Relaxed structures: I4/mcm AgAuF4(112) on P21/m PbTi3O7(001)

1 cell of AgAuF4(112) on 2 of PbTi3O7(001), with [11-1] along [100]; the film is strained by −1.8% and −4.2% in the plane and +3.9% along its normal. The learned potential PET-MAD placed the film on the substrate, for up to three pairs of terminations. DFT then relaxed up to 6 Å on each side of the interface, with the rest of the substrate held and the rest of the film rigid, and the same atoms of each slab alone.

The strained slab of I4/mcm AgAuF4(112) alone (14 Ag, 14 Au and 56 F atoms), relaxed in r2SCAN+rVV10:
84
Lattice="0 6.5848 0 -7.6159 0 0 0 0 38.4" pbc="T T F"
F -3.091 5.165 7.271
F -5.573 4.226 8.4
F -0.606 4.23 8.396
F -3.09 0.85 8.735
Au -3.089 5.519 9.134
Au -6.897 5.402 9.173
Ag -4.995 2.179 9.262
Ag -1.181 2.18 9.255
F -3.088 3.617 9.568
F -0.604 0.022 9.948
F -5.573 0.019 9.952
F -6.899 2.862 10.616
F -3.086 5.85 11.087
F -4.433 2.084 11.697
F -1.748 2.084 11.687
F -6.894 5.072 12.182
Ag -4.946 6.452 12.494
Ag -1.227 6.453 12.505
Au -6.899 3.154 12.557
Au -3.087 3.186 12.564
F -6.909 1.236 12.892
F -4.433 4.274 13.446
F -1.738 4.281 13.43
F -3.079 0.574 13.918
F -6.898 3.417 14.504
F -5.569 6.401 14.909
F -0.626 6.313 15.005
F -2.969 2.755 15.53
Au -6.893 0.839 15.878
Au -3.084 0.841 15.875
Ag -5.036 4.126 15.871
Ag -1.133 4.142 15.885
F -3.196 5.51 16.217
F -5.542 1.953 16.746
F -0.601 1.861 16.849
F -6.887 4.844 17.246
F -3.09 1.103 17.832
F -1.761 4.087 18.237
F -4.434 3.998 18.333
F -6.777 0.441 18.858
Ag -4.941 1.827 19.213
Ag -1.228 1.812 19.199
Au -6.892 5.112 19.203
Au -3.085 5.109 19.206
F -7.004 3.196 19.545
F -1.734 6.223 20.075
F -4.409 6.131 20.177
F -3.079 2.53 20.574
F -6.898 5.374 21.161
F -5.569 1.772 21.565
F -0.626 1.684 21.662
F -2.969 4.712 22.187
Au -6.893 2.795 22.535
Au -3.084 2.798 22.532
Ag -5.036 6.083 22.528
Ag -1.133 6.098 22.541
F -3.196 0.881 22.873
F -5.542 3.909 23.403
F -0.601 3.817 23.505
F -6.887 0.216 23.902
F -3.09 3.059 24.489
F -1.761 6.043 24.893
F -4.434 5.955 24.99
F -6.892 2.422 25.521
Au -3.1 0.488 25.845
Au -6.905 0.503 25.851
Ag -4.949 3.781 25.924
Ag -1.252 3.828 25.909
F -6.907 5.169 26.228
F -1.759 1.598 26.702
F -4.441 1.55 26.762
F -3.096 4.376 27.355
F -6.922 0.817 27.786
F -5.58 3.656 28.505
F -0.622 3.668 28.479
F -3.107 0.053 28.847
Ag -1.209 1.496 29.146
Ag -5.014 1.489 29.18
Au -3.106 4.742 29.31
Au -6.911 4.851 29.27
F -3.101 2.833 29.734
F -5.585 6.01 30.049
F -0.63 6.018 30.02
F -3.111 5.122 31.171

The interface (14 Ag, 14 Au, 56 F, 56 O, 8 Pb and 24 Ti atoms), relaxed in r2SCAN+rVV10:
172
Lattice="0 6.5848 0 -7.6159 0 0 0 0 60.48" pbc="T T F"
O -6.661 0.889 7.883
O -2.853 0.889 7.883
O -6.661 3.872 8.362
O -2.853 3.872 8.362
Ti -6.66 5.826 8.61
Ti -2.852 5.826 8.61
O -4.758 5.766 8.903
O -0.95 5.766 8.903
Ti -6.66 2.302 9.16
Ti -2.852 2.302 9.16
O -4.758 1.983 9.742
O -0.95 1.983 9.742
O -6.661 6.561 10.369
O -2.853 6.561 10.369
Ti -4.757 6.417 10.779
Ti -0.949 6.417 10.779
O -6.662 2.863 11.16
O -2.854 2.863 11.16
O -4.756 4.82 11.492
O -0.948 4.82 11.492
Ti -4.762 2.895 11.626
Ti -0.954 2.895 11.626
O -4.761 0.94 12.289
O -0.953 0.94 12.289
O -4.76 3.151 13.449
O -0.952 3.151 13.449
Pb -6.664 4.875 13.7
Pb -2.856 4.875 13.7
Ti -4.76 1.275 14.231
Ti -0.952 1.275 14.231
O -6.664 1.482 14.518
O -2.856 1.482 14.518
O -4.76 6.071 14.719
O -0.952 6.071 14.719
O -6.664 4.048 15.888
O -2.856 4.048 15.888
O -4.76 2.053 16.089
O -0.952 2.053 16.089
Ti -6.664 2.26 16.376
Ti -2.856 2.26 16.376
Pb -4.76 5.244 16.907
Pb -0.952 5.244 16.907
O -6.664 0.384 17.158
O -2.856 0.384 17.158
O -6.664 2.64 18.331
O -2.856 2.64 18.331
Ti -6.664 0.667 18.956
Ti -2.856 0.667 18.956
O -6.664 5.335 19.244
O -2.856 5.335 19.244
O -4.76 0.746 19.36
O -0.952 0.746 19.36
Ti -6.664 3.701 19.924
Ti -2.856 3.701 19.924
O -4.76 3.442 20.386
O -0.952 3.442 20.386
O -6.664 1.618 20.834
O -2.856 1.618 20.834
Ti -4.76 1.359 21.295
Ti -0.952 1.359 21.295
O -6.664 4.314 21.86
O -2.856 4.314 21.86
O -4.76 6.31 21.976
O -0.952 6.31 21.976
Ti -4.76 4.393 22.264
Ti -0.952 4.393 22.264
O -4.756 2.418 22.89
O -0.956 2.413 22.876
O -0.936 4.645 24.069
O -4.785 4.666 24.051
Pb -6.665 6.333 24.503
Pb -2.879 6.318 24.51
Ti -4.764 2.813 24.816
Ti -0.958 2.756 24.815
O -6.671 2.954 25.149
O -2.857 2.998 25.138
O -0.975 0.97 25.327
O -4.748 1.053 25.437
O -4.765 3.708 26.555
O -0.958 3.405 26.65
O -6.829 5.627 26.791
O -2.721 5.63 26.796
Ti -6.686 3.772 26.946
Ti -2.839 3.769 26.952
Pb -0.973 0.41 27.63
Pb -4.783 0.919 27.773
O -3.077 2.543 28.265
O -6.46 2.6 28.299
F -1.046 4.794 28.836
F -6.203 5.991 29.773
F -3.49 5.965 29.762
Ag -6.591 1.792 30.417
Ag -3.088 1.78 30.417
Au -4.852 4.933 30.688
F -1.044 0.247 30.775
F -1.035 2.947 30.75
Au -1.041 4.88 30.77
F -6.188 3.906 31.636
F -3.52 3.885 31.62
F -4.841 1.005 31.959
F -1.038 4.888 32.714
F -7.297 1.812 32.97
F -2.4 1.817 32.978
F -4.847 5.432 33.608
Au -4.851 0.769 33.924
Au -1.04 0.788 33.901
Ag -6.785 4.047 33.997
Ag -2.911 4.048 33.971
F -4.859 2.687 34.252
F -7.308 6.32 34.825
F -2.387 6.331 34.841
F -1.042 3.375 35.299
F -4.86 0.531 35.886
F -3.532 4.132 36.29
F -6.205 4.22 36.387
F -0.932 1.193 36.912
Au -4.856 3.11 37.26
Au -1.047 3.107 37.257
Ag -6.712 6.391 37.267
Ag -2.999 6.407 37.253
F -1.159 5.023 37.598
F -3.505 1.996 38.128
F -6.179 2.088 38.231
F -4.85 5.689 38.628
F -1.052 2.845 39.214
F -7.34 6.447 39.619
F -2.397 6.535 39.715
F -4.74 3.507 40.24
Ag -6.807 2.136 40.581
Ag -2.904 2.121 40.595
Au -4.855 5.421 40.585
Au -1.048 5.424 40.588
F -4.967 0.753 40.926
F -7.313 4.31 41.456
F -2.372 4.402 41.559
F -1.042 1.418 41.956
F -4.86 5.16 42.542
F -3.532 2.176 42.947
F -6.205 2.264 43.043
F -0.932 5.822 43.568
Au -4.856 1.153 43.916
Au -1.047 1.151 43.913
Ag -6.712 4.435 43.923
Ag -2.999 4.451 43.909
F -1.159 3.067 44.255
F -3.505 0.04 44.785
F -6.179 0.131 44.887
F -4.85 3.733 45.284
F -1.052 0.889 45.871
F -7.34 4.49 46.275
F -2.397 4.578 46.371
F -4.854 1.526 46.902
Au -4.867 3.445 47.232
Au -1.063 3.461 47.227
Ag -6.831 0.12 47.29
Ag -2.912 0.167 47.305
F -4.87 5.364 47.61
F -7.337 2.35 48.083
F -2.404 2.398 48.144
F -1.059 6.157 48.737
F -4.885 3.131 49.167
F -6.2 0.28 49.861
F -3.542 0.293 49.887
F -1.07 3.896 50.229
Ag -6.788 2.452 50.528
Ag -2.977 2.459 50.562
Au -4.874 5.682 50.651
Au -1.068 5.791 50.692
F -1.064 1.115 51.116
F -6.209 4.515 51.402
F -3.548 4.523 51.431
F -1.074 5.411 52.552
